Relaxed surfaces of CaCdFeGaO5 (P212121)

Miller indices refer to the conventional cell with roughly a = 5.4 Å, b = 14.5 Å, c = 5.6 Å. A slab's termination, or an adsorbate's site, needn't be the most stable one. Unless it was free, the lattice is the bulk crystal's, which may come from another functional.

A (001) slab with O2H added as an adsorbate (8 Ca, 8 Cd, 8 Fe, 8 Ga, 1 H and 42 O atoms, net moment 1 μB), relaxed in r2SCAN+U with the first 20 atoms held:
75
Lattice="5.4387 0 0 0 14.4347 0 0 0 25.9395" pbc="T T F"
O 3.686 7.282 6.566
O 3.757 14.221 6.617
O 3.241 10.796 6.823
O 0.249 5.235 7.027
O 0.244 1.962 7.087
Cd 2.508 5.693 7.251
Ga 4.93 10.816 7.335
Ca 2.628 1.509 7.395
Cd 2.483 12.688 7.529
Fe 5.237 0.125 7.633
Fe 5.171 7.02 7.649
Ca 2.498 8.87 7.647
Ga 0.351 3.614 7.833
O 0.193 9.217 7.789
O 0.265 12.348 7.832
O 2.285 3.685 8.147
O 1.481 0.06 8.712
O 1.428 7.063 8.802
O 4.26 0.478 9.239
O 4.199 6.839 9.24
O 4.91 3.649 9.517
O 3.071 9.313 9.848
O 3.01 12.393 9.838
Ga 3.04 3.668 9.868
Cd 5.333 8.825 10.117
Ca 5.361 12.914 10.134
Fe 2.697 7.256 10.336
Fe 2.708 14.383 10.287
Cd 0.22 1.735 10.508
Ca 0.17 5.654 10.584
O 2.477 2.114 10.659
Ga 2.553 10.841 10.694
O 2.474 5.15 10.768
O 0.672 10.836 11.025
O 1.191 7.622 11.543
O 1.208 14.247 11.544
O 3.94 7.438 11.89
O 3.901 14.077 11.928
O 3.392 10.814 12.387
O 5.232 2.046 12.689
Ga 5.259 10.838 12.741
O 5.174 5.083 12.756
Ca 2.889 1.6 12.872
Cd 2.946 5.533 12.93
Fe 5.422 14.397 13.112
Fe 5.422 7.299 13.157
Ca 2.635 8.734 13.28
Cd 2.58 12.798 13.277
Ga 0.311 3.564 13.582
O 0.303 9.319 13.628
O 0.28 12.408 13.565
O 2.185 3.611 13.872
O 1.525 6.755 14.187
O 1.551 0.354 14.27
O 4.143 0.279 14.724
O 4.189 7.143 14.665
O 4.985 3.542 15.299
O 2.97 12.191 15.364
Ga 3.034 3.696 15.563
O 2.933 9.177 15.628
Fe 2.553 0.272 15.781
Fe 2.47 7.139 15.81
Cd 5.153 8.971 15.903
Ca 5.133 12.781 15.888
Ca 5.307 5.727 16.049
Ga 2.169 10.752 16.018
Cd 5.192 1.572 16.333
O 2.798 2.137 16.393
O 2.959 5.327 16.35
O 0.512 10.849 16.61
O 0.971 7.441 16.821
O 1.159 14.411 16.818
O 3.745 14.189 17.188
H 2.203 14.039 18.221
O 3.143 13.814 18.428

A (001) slab with O2H added as an adsorbate (8 Ca, 8 Cd, 8 Fe, 8 Ga, 1 H and 42 O atoms, net moment 1 μB), relaxed in r2SCAN+U with the first 20 atoms held:
75
Lattice="5.4387 0 0 0 14.4347 0 0 0 25.9395" pbc="T T F"
O 3.686 7.282 6.566
O 3.757 14.221 6.617
O 3.241 10.796 6.823
O 0.249 5.235 7.027
O 0.244 1.962 7.087
Cd 2.508 5.693 7.251
Ga 4.93 10.816 7.335
Ca 2.628 1.509 7.395
Cd 2.483 12.688 7.529
Fe 5.237 0.125 7.633
Fe 5.171 7.02 7.649
Ca 2.498 8.87 7.647
Ga 0.351 3.614 7.833
O 0.193 9.217 7.789
O 0.265 12.348 7.832
O 2.285 3.685 8.147
O 1.481 0.06 8.712
O 1.428 7.063 8.802
O 4.26 0.478 9.239
O 4.199 6.839 9.24
O 4.908 3.652 9.507
O 3.072 9.322 9.843
Ga 3.043 3.662 9.869
O 3.006 12.414 9.863
Cd 5.331 8.82 10.117
Ca 5.354 12.907 10.157
Fe 2.697 7.261 10.342
Fe 2.699 14.415 10.27
Cd 0.226 1.738 10.496
O 2.493 2.089 10.644
Ca 0.171 5.654 10.579
Ga 2.55 10.844 10.694
O 2.471 5.139 10.769
O 0.67 10.823 11.013
O 1.18 7.611 11.534
O 1.207 14.227 11.555
O 3.918 7.456 11.898
O 4.015 14.065 11.963
O 3.392 10.821 12.389
O 5.218 2.137 12.597
Ga 5.268 10.819 12.739
O 5.16 5.15 12.767
Ca 2.95 1.615 12.889
Cd 2.927 5.539 12.935
Fe 0.034 14.4 13.138
Fe 5.404 7.299 13.159
Cd 2.602 12.802 13.242
Ca 2.618 8.75 13.295
Ga 0.288 3.6 13.542
O 0.283 9.286 13.608
O 0.333 12.342 13.586
O 2.151 3.625 13.849
O 1.539 0.315 14.113
O 1.516 6.762 14.185
O 4.339 0.316 14.516
O 4.17 7.163 14.707
O 4.895 3.516 15.245
O 2.905 12.391 15.446
Ga 2.979 3.637 15.561
O 2.942 9.298 15.583
Fe 2.471 7.123 15.801
Fe 2.503 0.052 15.856
Cd 5.157 8.977 15.905
Ca 5.107 12.804 15.929
Ca 5.284 5.706 16.049
Ga 2.156 10.85 16.01
Cd 0.124 1.624 16.2
O 2.422 2.1 16.308
O 2.928 5.284 16.337
O 0.501 10.854 16.598
O 0.977 7.43 16.805
O 1.047 14.218 16.819
O 3.777 14.239 17.305
H 3.348 1.595 17.715
O 4.142 1.051 17.96

A (001) slab with O2H added as an adsorbate (8 Ca, 8 Cd, 8 Fe, 8 Ga, 1 H and 42 O atoms, net moment 1 μB), relaxed in r2SCAN+U with the first 20 atoms held:
75
Lattice="5.4387 0 0 0 14.4347 0 0 0 25.9395" pbc="T T F"
O 3.686 7.282 6.566
O 3.757 14.221 6.617
O 3.241 10.796 6.823
O 0.249 5.235 7.027
O 0.244 1.962 7.087
Cd 2.508 5.693 7.251
Ga 4.93 10.816 7.335
Ca 2.628 1.509 7.395
Cd 2.483 12.688 7.529
Fe 5.237 0.125 7.633
Fe 5.171 7.02 7.649
Ca 2.498 8.87 7.647
Ga 0.351 3.614 7.833
O 0.193 9.217 7.789
O 0.265 12.348 7.832
O 2.285 3.685 8.147
O 1.481 0.06 8.712
O 1.428 7.063 8.802
O 4.26 0.478 9.239
O 4.199 6.839 9.24
O 4.91 3.647 9.516
O 3.013 12.389 9.838
Ga 3.041 3.663 9.87
O 3.067 9.309 9.85
Cd 5.331 8.823 10.111
Ca 5.361 12.917 10.133
Fe 2.695 7.25 10.338
Fe 2.712 14.39 10.293
Cd 0.23 1.725 10.501
Ca 0.168 5.65 10.578
O 2.484 2.111 10.668
Ga 2.548 10.839 10.686
O 2.472 5.147 10.77
O 0.667 10.834 11.023
O 1.177 7.616 11.539
O 1.216 14.228 11.542
O 3.922 7.444 11.895
O 3.917 14.077 11.926
O 3.381 10.818 12.39
O 5.252 2.044 12.671
Ga 5.253 10.836 12.737
O 5.151 5.1 12.75
Ca 2.912 1.607 12.897
Cd 2.924 5.525 12.939
Fe 5.406 7.307 13.148
Fe 5.429 14.397 13.129
Cd 2.565 12.794 13.222
Ca 2.62 8.739 13.282
Ga 0.277 3.574 13.56
O 0.289 9.311 13.612
O 0.281 12.394 13.574
O 2.14 3.613 13.889
O 1.62 0.296 14.242
O 1.509 6.758 14.183
O 4.219 0.359 14.727
O 4.173 7.159 14.676
O 4.886 3.524 15.26
O 2.977 12.314 15.412
Ga 2.986 3.657 15.592
O 2.951 9.251 15.6
Fe 2.626 0.049 15.774
Fe 2.474 7.133 15.798
Cd 5.167 8.978 15.896
Ca 5.164 12.805 15.904
Ca 5.294 5.718 16.028
Ga 2.189 10.817 16.016
Cd 0.21 1.626 16.169
O 2.946 5.317 16.34
O 2.395 2.167 16.414
O 0.529 10.858 16.593
O 0.976 7.439 16.803
O 1.247 14.192 16.752
O 3.761 14.209 17.297
H 3.359 1.62 17.531
O 4.163 1.062 17.821

A (001) slab with O2H added as an adsorbate (8 Ca, 8 Cd, 8 Fe, 8 Ga, 1 H and 42 O atoms, net moment 1 μB), relaxed in r2SCAN+U with the first 20 atoms held:
75
Lattice="5.4387 0 0 0 14.4347 0 0 0 25.9395" pbc="T T F"
O 3.686 7.282 6.566
O 3.757 14.221 6.617
O 3.241 10.796 6.823
O 0.249 5.235 7.027
O 0.244 1.962 7.087
Cd 2.508 5.693 7.251
Ga 4.93 10.816 7.335
Ca 2.628 1.509 7.395
Cd 2.483 12.688 7.529
Fe 5.237 0.125 7.633
Fe 5.171 7.02 7.649
Ca 2.498 8.87 7.647
Ga 0.351 3.614 7.833
O 0.193 9.217 7.789
O 0.265 12.348 7.832
O 2.285 3.685 8.147
O 1.481 0.06 8.712
O 1.428 7.063 8.802
O 4.26 0.478 9.239
O 4.199 6.839 9.24
O 4.904 3.659 9.509
O 3.074 9.294 9.825
Ga 3.037 3.67 9.874
O 2.996 12.402 9.854
Cd 5.335 8.799 10.098
Ca 5.354 12.902 10.147
Fe 2.711 14.424 10.262
Fe 2.696 7.268 10.363
Cd 0.219 1.75 10.495
O 2.483 2.095 10.643
Ca 0.161 5.651 10.611
Ga 2.543 10.815 10.662
O 2.476 5.139 10.796
O 0.662 10.799 10.966
O 1.165 7.602 11.546
O 1.2 14.241 11.551
O 3.897 7.462 11.945
O 3.998 14.105 11.889
O 3.382 10.788 12.347
O 5.212 2.154 12.604
Ga 5.253 10.793 12.683
O 5.172 5.158 12.828
Ca 2.931 1.602 12.894
Cd 2.923 5.555 12.971
Cd 2.562 12.804 13.109
Fe 0.026 14.403 13.094
Fe 5.415 7.335 13.175
Ca 2.649 8.809 13.42
O 0.268 12.359 13.465
Ga 0.315 3.593 13.574
O 0.279 9.3 13.613
O 2.182 3.599 13.898
O 1.477 0.331 14.127
O 1.522 6.792 14.23
O 4.308 0.229 14.423
O 4.167 7.224 14.764
O 2.758 12.438 15.218
O 4.989 3.518 15.296
Ga 3.047 3.585 15.585
O 2.992 9.424 15.713
Ca 5.029 12.714 15.747
Fe 2.384 0.004 15.917
Fe 2.505 7.112 15.852
Ca 5.328 5.729 16.015
Cd 5.205 9.026 15.975
Cd 5.155 1.492 16.194
O 2.92 1.888 16.247
Ga 2.234 10.998 16.218
O 2.94 5.237 16.334
O 0.505 10.922 16.642
O 1.017 7.432 16.843
O 0.822 14.291 16.847
O 3.501 13.59 17.398
O 2.757 12.408 17.853
H 1.885 12.811 18.045

A (001) slab with O2H added as an adsorbate (8 Ca, 8 Cd, 8 Fe, 8 Ga, 1 H and 42 O atoms, net moment 1 μB), relaxed in r2SCAN+U with the first 20 atoms held:
75
Lattice="5.4387 0 0 0 14.4347 0 0 0 25.9395" pbc="T T F"
O 3.686 7.282 6.566
O 3.757 14.221 6.617
O 3.241 10.796 6.823
O 0.249 5.235 7.027
O 0.244 1.962 7.087
Cd 2.508 5.693 7.251
Ga 4.93 10.816 7.335
Ca 2.628 1.509 7.395
Cd 2.483 12.688 7.529
Fe 5.237 0.125 7.633
Fe 5.171 7.02 7.649
Ca 2.498 8.87 7.647
Ga 0.351 3.614 7.833
O 0.193 9.217 7.789
O 0.265 12.348 7.832
O 2.285 3.685 8.147
O 1.481 0.06 8.712
O 1.428 7.063 8.802
O 4.26 0.478 9.239
O 4.199 6.839 9.24
O 4.909 3.65 9.517
O 3.07 9.31 9.847
O 3.01 12.391 9.836
Ga 3.039 3.669 9.87
Cd 5.334 8.822 10.114
Ca 5.36 12.911 10.133
Fe 2.698 7.255 10.337
Fe 2.708 14.385 10.284
Cd 0.22 1.735 10.506
Ca 0.168 5.652 10.589
O 2.476 2.113 10.658
Ga 2.552 10.839 10.69
O 2.474 5.15 10.773
O 0.672 10.834 11.023
O 1.191 7.624 11.544
O 1.209 14.24 11.544
O 3.94 7.44 11.89
O 3.899 14.077 11.923
O 3.392 10.811 12.383
O 5.231 2.041 12.685
Ga 5.258 10.837 12.738
O 5.174 5.078 12.759
Ca 2.891 1.598 12.872
Cd 2.948 5.533 12.94
Fe 5.42 14.394 13.108
Fe 5.423 7.313 13.154
Ca 2.637 8.735 13.287
Cd 2.573 12.798 13.264
Ga 0.315 3.556 13.579
O 0.303 9.321 13.628
O 0.274 12.408 13.56
O 2.186 3.604 13.877
O 1.52 6.756 14.19
O 1.542 0.365 14.268
O 4.132 0.266 14.721
O 4.186 7.151 14.658
O 4.99 3.534 15.296
O 2.952 12.184 15.345
Ga 3.042 3.682 15.566
O 2.932 9.175 15.638
Fe 2.542 0.253 15.777
Fe 2.472 7.137 15.811
Cd 5.149 8.962 15.915
Ca 5.115 12.77 15.879
Ca 5.311 5.723 16.02
Ga 2.158 10.749 16.016
Cd 5.174 1.563 16.335
O 2.966 5.32 16.335
O 2.837 2.118 16.402
O 0.504 10.843 16.614
O 0.971 7.43 16.822
O 1.134 14.407 16.809
O 3.706 14.138 17.19
H 2.149 13.873 18.178
O 3.079 13.577 18.341

A (001) slab with O2H added as an adsorbate (8 Ca, 8 Cd, 8 Fe, 8 Ga, 1 H and 42 O atoms, net moment 1 μB), relaxed in r2SCAN+U with the first 20 atoms held:
75
Lattice="5.4387 0 0 0 14.4347 0 0 0 25.9395" pbc="T T F"
O 3.686 7.282 6.566
O 3.757 14.221 6.617
O 3.241 10.796 6.823
O 0.249 5.235 7.027
O 0.244 1.962 7.087
Cd 2.508 5.693 7.251
Ga 4.93 10.816 7.335
Ca 2.628 1.509 7.395
Cd 2.483 12.688 7.529
Fe 5.237 0.125 7.633
Fe 5.171 7.02 7.649
Ca 2.498 8.87 7.647
Ga 0.351 3.614 7.833
O 0.193 9.217 7.789
O 0.265 12.348 7.832
O 2.285 3.685 8.147
O 1.481 0.06 8.712
O 1.428 7.063 8.802
O 4.26 0.478 9.239
O 4.199 6.839 9.24
O 4.909 3.652 9.516
O 3.067 9.314 9.846
O 3.013 12.392 9.842
Ga 3.039 3.669 9.87
Cd 5.33 8.821 10.115
Ca 5.366 12.912 10.13
Fe 2.693 7.251 10.336
Fe 2.715 14.382 10.291
Cd 0.232 1.737 10.49
Ca 0.161 5.653 10.593
O 2.487 2.112 10.661
Ga 2.55 10.839 10.693
O 2.469 5.152 10.766
O 0.67 10.834 11.024
O 1.184 7.619 11.543
O 1.214 14.245 11.535
O 3.931 7.448 11.886
O 3.906 14.069 11.941
O 3.388 10.809 12.391
O 5.248 2.029 12.666
Ga 5.258 10.837 12.74
O 5.141 5.081 12.763
Ca 2.893 1.603 12.883
Cd 2.922 5.536 12.939
Fe 0.007 14.398 13.096
Fe 5.408 7.317 13.153
Ca 2.631 8.729 13.294
Cd 2.593 12.776 13.283
Ga 0.267 3.553 13.573
O 0.297 9.317 13.623
O 0.287 12.403 13.562
O 2.134 3.623 13.849
O 1.501 6.76 14.188
O 1.611 0.265 14.271
O 4.231 0.396 14.739
O 4.164 7.152 14.652
O 4.866 3.482 15.276
O 3.068 12.223 15.396
Ga 2.961 3.658 15.569
O 2.952 9.189 15.644
Fe 2.667 0.235 15.779
Fe 2.46 7.129 15.811
Cd 5.173 8.98 15.909
Ca 5.226 12.813 15.888
Ca 5.282 5.706 15.992
Ga 2.228 10.786 16.025
Cd 0.137 1.578 16.244
O 2.294 2.174 16.314
O 2.942 5.313 16.325
O 0.562 10.862 16.589
O 0.948 7.416 16.809
O 1.39 14.198 16.86
O 3.972 0.028 17.15
H 2.516 14.157 18.265
O 3.484 14.18 18.464

A (001) slab (8 Ca, 8 Cd, 8 Fe, 8 Ga and 40 O atoms), relaxed in r2SCAN+U with the first 20 atoms held:
72
Lattice="5.4387 0 0 0 14.4347 0 0 0 25.9395" pbc="T T F"
O 3.686 7.282 6.566
O 3.757 14.221 6.617
O 3.241 10.796 6.823
O 0.249 5.235 7.027
O 0.244 1.962 7.087
Cd 2.508 5.693 7.251
Ga 4.93 10.816 7.335
Ca 2.628 1.509 7.395
Cd 2.483 12.688 7.529
Fe 5.237 0.125 7.633
Fe 5.171 7.02 7.649
Ca 2.498 8.87 7.647
Ga 0.351 3.614 7.833
O 0.193 9.217 7.789
O 0.265 12.348 7.832
O 2.285 3.685 8.147
O 1.481 0.06 8.712
O 1.428 7.063 8.802
O 4.26 0.478 9.239
O 4.199 6.839 9.24
O 4.909 3.656 9.514
O 3.017 12.372 9.822
Ga 3.041 3.667 9.868
O 3.076 9.305 9.879
Cd 5.345 8.819 10.103
Ca 5.361 12.911 10.129
Fe 2.701 7.252 10.349
Fe 2.71 14.364 10.284
Cd 0.227 1.726 10.49
Ca 0.17 5.646 10.586
O 2.471 2.121 10.655
Ga 2.564 10.846 10.714
O 2.48 5.149 10.781
O 0.678 10.82 11.017
O 1.18 7.61 11.545
O 1.206 14.239 11.517
O 3.923 7.42 11.924
O 3.9 14.048 11.893
O 3.398 10.848 12.426
O 5.195 2.074 12.655
Ga 5.284 10.822 12.728
O 5.191 5.103 12.782
Ca 2.889 1.576 12.851
Cd 2.946 5.499 12.95
Fe 5.422 14.404 13.094
Fe 5.43 7.296 13.152
Ca 2.643 8.751 13.308
Cd 2.63 12.845 13.35
Ga 0.322 3.554 13.566
O 0.298 9.292 13.613
O 0.359 12.36 13.569
O 2.19 3.567 13.92
O 1.471 0.403 14.208
O 1.539 6.752 14.196
O 4.137 0.154 14.638
O 4.2 7.168 14.72
O 5.001 3.536 15.285
Ga 3.069 3.61 15.601
O 2.982 9.306 15.61
O 2.907 12.435 15.657
Fe 2.444 0.215 15.793
Fe 2.519 7.105 15.803
Ca 5.209 12.782 15.806
Cd 5.204 8.968 15.903
Ca 5.35 5.715 16.029
Ga 2.207 10.836 16.11
Cd 5.219 1.531 16.189
O 2.967 5.265 16.34
O 2.966 1.993 16.418
O 0.519 10.855 16.625
O 1.039 7.434 16.819
O 0.958 14.379 16.876
